Relaxed point defects in Sm2RuSi (Amm2)

Each is one defect in a periodic cell, named by the atoms that it adds and removes. Nearby atoms may have rearranged, and its site needn't be the most stable one. Unless it was free, the lattice is the bulk crystal's, which may come from another functional.

One Sm vacancy (Ru12Si12Sm23), relaxed in r2SCAN:
47
Lattice="0 0 11.0437 -7.6666 -6.5066 5.5219 15.3331 0 -22.0874" pbc="T T T"
Sm 11.518 -2.207 -16.783
Si 9.534 -4.304 -15.781
Ru 11.456 -0.014 -14.196
Sm 9.689 -2.137 -13.578
Sm 5.773 -6.315 -13.528
Sm 7.669 -0.185 -10.953
Sm 7.669 -4.143 -10.807
Si 5.58 -6.428 -10.31
Si 9.818 -2.158 -9.855
Ru 7.669 -6.387 -9.106
Ru 12.21 -2.146 -9.146
Ru 7.669 -2.215 -8.578
Sm 5.823 -4.501 -7.839
Sm 9.515 -4.501 -7.839
Sm 3.82 -2.207 -5.739
Sm 7.669 -2.179 -5.676
Sm 3.888 -6.461 -5.537
Ru 7.669 -5.839 -5.167
Si 1.868 -4.3 -4.688
Si 5.804 -4.304 -4.737
Ru 3.828 -4.262 -3.21
Ru 3.881 -0.014 -3.152
Ru 0.002 -4.301 -3.122
Ru 7.669 -0.078 -3.142
Sm 5.649 -2.137 -2.534
Sm 1.828 -2.014 -2.548
Sm -1.951 -6.39 -2.443
Sm 1.955 -6.39 -2.443
Sm 0.002 -4.281 -0.046
Sm 3.693 -4.169 -0.025
Si -1.241 -1.509 0.552
Si 1.246 -1.509 0.552
Si -1.899 -6.491 0.82
Si 1.903 -6.491 0.82
Si 5.52 -2.158 1.189
Ru 3.128 -2.146 1.898
Ru 0.002 -2.032 2.572
Sm -1.84 -4.43 3.11
Sm 1.845 -4.43 3.11
Sm 0.002 -2.023 5.341
Sm -3.883 -6.461 5.507
Si -1.863 -4.3 6.356
Ru -3.823 -4.262 7.833
Sm -1.823 -2.014 8.496
Sm -5.768 -6.315 8.56
Sm -3.688 -4.169 11.018
Si -5.575 -6.428 11.777

One Ru vacancy (Ru11Si12Sm24), relaxed in r2SCAN:
47
Lattice="0 0 11.0437 -7.6666 -6.5066 5.5219 15.3331 0 -22.0874" pbc="T T T"
Sm 13.384 0 -19.026
Sm 11.482 -2.163 -16.602
Si 9.592 -4.35 -15.678
Si 13.327 0 -15.7
Ru 7.667 -4.395 -14.151
Ru 11.407 0 -14.131
Sm 9.556 -2.191 -13.532
Sm 7.667 -4.407 -11.053
Sm 11.44 0 -11.087
Si 5.77 -2.186 -10.144
Si 9.563 -2.186 -10.144
Ru 7.667 -2.269 -8.627
Ru 11.48 -2.187 -8.632
Sm 5.669 -4.351 -7.992
Sm 9.664 -4.351 -7.992
Sm 5.756 0 -8.014
Sm 9.577 0 -8.014
Sm 3.851 -2.163 -5.558
Sm 7.667 -2.22 -5.608
Si 5.807 0 -4.662
Si 9.526 0 -4.662
Si 5.741 -4.35 -4.635
Si 1.896 -4.32 -4.622
Ru 3.813 -4.32 -3.11
Ru 0 -4.238 -3.105
Ru 3.926 0 -3.088
Ru 7.667 0 -3.102
Sm 1.997 -2.156 -2.47
Sm 5.777 -2.191 -2.489
Sm 0 -4.287 -0.086
Sm 3.816 -4.344 -0.036
Sm 3.893 0 -0.043
Sm 7.667 0 -0.044
Sm 0 0 0.064
Si 1.925 -2.156 0.887
Ru 3.853 -2.187 2.412
Ru 0 -2.112 2.414
Sm -1.889 -4.316 3.033
Sm 1.889 -4.316 3.033
Sm 1.949 0 3.062
Sm 0 -2.1 5.512
Si -1.896 -4.32 6.422
Si 2.006 0 6.388
Ru -3.813 -4.32 7.934
Sm -1.997 -2.156 8.573
Sm -3.816 -4.344 11.007
Si -1.925 -2.156 11.931

One Si vacancy (Ru12Si11Sm24), relaxed in r2SCAN:
47
Lattice="0 0 11.0437 -7.6666 -6.5066 5.5219 15.3331 0 -22.0874" pbc="T T T"
Sm 13.501 0 -19.054
Sm 11.543 -2.121 -16.599
Si 9.583 -4.325 -15.741
Si 13.498 0 -15.551
Ru 7.713 -4.34 -14.143
Ru 11.479 0 -14.113
Sm 9.583 -2.198 -13.494
Sm 11.499 0 -11.053
Sm 7.705 -4.399 -10.97
Si 9.583 -2.147 -10.127
Ru 7.608 -2.145 -8.649
Ru 11.558 -2.145 -8.649
Sm 5.719 -4.31 -7.979
Sm 9.583 -4.219 -7.951
Sm 5.665 0 -8.01
Sm 9.583 0 -8.007
Sm 7.623 -2.121 -5.556
Sm 3.795 -2.108 -5.449
Si 5.812 -4.335 -4.652
Si 1.917 -4.359 -4.606
Si 9.583 0 -4.596
Si 5.668 0 -4.507
Ru 3.372 0 -3.412
Ru -0.058 -4.361 -3.127
Ru 3.892 -4.361 -3.127
Ru 7.687 0 -3.069
Sm 5.781 -2.196 -2.457
Sm 1.917 -2.287 -2.429
Sm 3.797 0 -0.195
Sm -0.044 -4.386 -0.034
Sm 3.877 -4.386 -0.034
Sm 7.668 0 -0.009
Si 1.917 -2.182 0.825
Si -1.855 -2.171 0.87
Si 5.688 -2.171 0.87
Ru 0.046 -2.166 2.422
Ru 3.787 -2.166 2.422
Sm 1.917 0 2.893
Sm -1.886 -4.31 3.065
Sm 1.917 -4.309 3.072
Sm 0.039 -2.108 5.595
Si -1.978 -4.335 6.391
Ru 0.461 0 7.632
Ru -3.879 -4.34 7.944
Sm -1.948 -2.196 8.587
Sm 0.037 0 10.849
Sm -3.872 -4.399 11.117
